Relaxed point defects in Sc3Zr2Sb3 (P63/mcm)

Each is one defect in a periodic cell, named by the atoms that it adds and removes. Nearby atoms may have rearranged, and its site needn't be the most stable one. Unless it was free, the lattice is the bulk crystal's, which may come from another functional.

One Sc vacancy (Sb18Sc17Zr12, net moment 1.7 μB), relaxed in r2SCAN:
47
Lattice="8.5081 0 -5.8315 -4.2541 7.3682 -5.8315 4.2541 7.3682 5.8315" pbc="T T T"
Sb 6.891 2.809 -7.288
Sc 5.367 5.462 -7.253
Sb -1.035 7.368 -7.343
Sc 2.013 7.368 -7.28
Sc 5.367 9.274 -7.253
Sb 6.891 11.928 -7.288
Zr 4.251 2.463 -5.836
Zr 0 4.931 -5.843
Zr 0 9.805 -5.843
Zr 4.251 12.273 -5.836
Sc 7.361 1.953 -4.372
Sb 1.613 2.827 -4.382
Sb 5.872 4.573 -4.363
Sc 3.159 5.5 -4.365
Sb 0.983 7.368 -4.366
Sb 9.533 7.368 -4.36
Sc 3.159 9.236 -4.365
Sb 5.872 10.163 -4.363
Sb 1.613 11.91 -4.382
Sc 7.361 12.784 -4.372
Sc 6.464 7.368 -4.341
Zr 4.251 2.456 -2.925
Zr 0.001 4.93 -2.892
Zr 8.524 4.889 -2.92
Zr 0.001 9.807 -2.892
Zr 8.524 9.848 -2.92
Zr 4.251 12.281 -2.925
Sc 1.107 1.912 -1.488
Sb 6.884 2.798 -1.451
Sb 2.634 4.558 -1.46
Sc 5.347 5.481 -1.455
Sb 7.503 7.368 -1.463
Sc 10.549 7.368 -1.467
Sc 5.347 9.256 -1.455
Sb 2.634 10.179 -1.46
Sb 6.884 11.939 -1.451
Sc 1.107 12.824 -1.488
Sb -1.007 7.368 -1.394
Sc 2.075 7.368 -1.448
Zr 0.018 4.894 0.017
Zr 0.018 9.843 0.017
Sc 6.429 7.368 1.419
Sb 9.521 7.368 1.442
Sb 1.633 2.661 1.461
Sc 3.134 5.429 1.453
Sc 3.134 9.308 1.453
Sb 1.633 12.075 1.461

One Zr vacancy (Sb18Sc18Zr11, net moment 0.8 μB), relaxed in r2SCAN:
47
Lattice="8.5081 0 -5.8315 -4.2541 7.3682 -5.8315 4.2541 7.3682 5.8315" pbc="T T T"
Sb 6.892 2.842 -7.284
Sc 5.335 5.49 -7.315
Sb -1.005 7.367 -7.284
Sc 2.08 7.371 -7.285
Sc 5.354 9.234 -7.284
Sb 6.876 11.926 -7.291
Zr 4.266 2.463 -5.831
Zr 0 4.912 -5.818
Sb 1.618 2.819 -4.372
Sb 5.908 4.548 -4.379
Sc 3.189 5.483 -4.379
Sb 9.493 7.346 -4.379
Sc -2.089 7.388 -4.379
Sb 1.004 7.361 -4.372
Sc 3.165 9.25 -4.378
Sb 5.878 10.183 -4.379
Sb 1.626 11.923 -4.379
Sc 7.424 12.852 -4.378
Sc 7.423 1.875 -4.348
Sc 6.421 7.371 -4.348
Zr 8.508 4.912 -2.981
Zr 4.254 2.468 -2.916
Zr 0 4.912 -2.85
Zr -0.011 9.818 -2.916
Zr 8.519 9.818 -2.916
Zr 4.254 12.28 -2.916
Sc 1.086 1.875 -1.483
Sb 6.89 2.819 -1.46
Sb 2.6 4.548 -1.452
Sc 5.32 5.483 -1.452
Sb -0.985 7.346 -1.452
Sc 2.087 7.371 -1.483
Sb 7.504 7.361 -1.46
Sc 10.597 7.388 -1.452
Sc 5.344 9.25 -1.454
Sb 2.63 10.183 -1.453
Sb 6.882 11.923 -1.453
Sc 1.085 12.852 -1.454
Zr 4.242 2.463 0
Zr 8.508 4.912 -0.014
Zr 0 9.81 0
Sb 1.616 2.842 1.452
Sc 3.173 5.49 1.483
Sc 6.428 7.371 1.454
Sb 9.513 7.367 1.453
Sc 3.154 9.234 1.452
Sb 1.632 11.926 1.46

One Sb vacancy (Sb17Sc18Zr12), relaxed in r2SCAN:
47
Lattice="8.5081 0 -5.8315 -4.2541 7.3682 -5.8315 4.2541 7.3682 5.8315" pbc="T T T"
Sc 2.093 7.368 -7.372
Sb 6.884 2.828 -7.302
Sc 5.337 5.498 -7.29
Sc 5.337 9.239 -7.29
Sb 6.884 11.908 -7.302
Sb -0.983 7.368 -7.229
Zr 4.245 2.468 -5.835
Zr 0.024 4.968 -5.824
Zr 0.024 9.769 -5.824
Zr 4.245 12.269 -5.835
Sc 7.419 1.895 -4.385
Sb 1.626 2.837 -4.372
Sb 5.85 4.561 -4.372
Sc 3.115 5.563 -4.37
Sc -2.123 7.368 -4.37
Sc 6.439 7.368 -4.392
Sb 9.512 7.368 -4.354
Sc 3.115 9.174 -4.37
Sb 5.85 10.176 -4.372
Sb 1.626 11.9 -4.372
Sc 7.419 12.842 -4.385
Zr 4.246 2.461 -2.904
Zr 8.504 4.911 -2.923
Zr 0.022 4.957 -2.916
Zr 0.022 9.78 -2.916
Zr 8.504 9.826 -2.923
Zr 4.246 12.275 -2.904
Sc 1.087 1.891 -1.462
Sb 6.882 2.798 -1.46
Sc 5.352 5.474 -1.452
Sb -0.969 7.368 -1.522
Sb 7.5 7.368 -1.458
Sc 10.59 7.368 -1.458
Sc 5.352 9.262 -1.452
Sb 6.882 11.939 -1.46
Sc 1.087 12.846 -1.462
Sb 2.639 4.557 -1.443
Sc 2.105 7.368 -1.377
Sb 2.639 10.179 -1.443
Zr -0.003 4.913 -0.005
Zr -0.003 9.823 -0.005
Sb 9.504 7.368 1.434
Sb 1.633 2.809 1.452
Sc 3.164 5.471 1.462
Sc 6.429 7.368 1.47
Sc 3.164 9.266 1.462
Sb 1.633 11.928 1.452
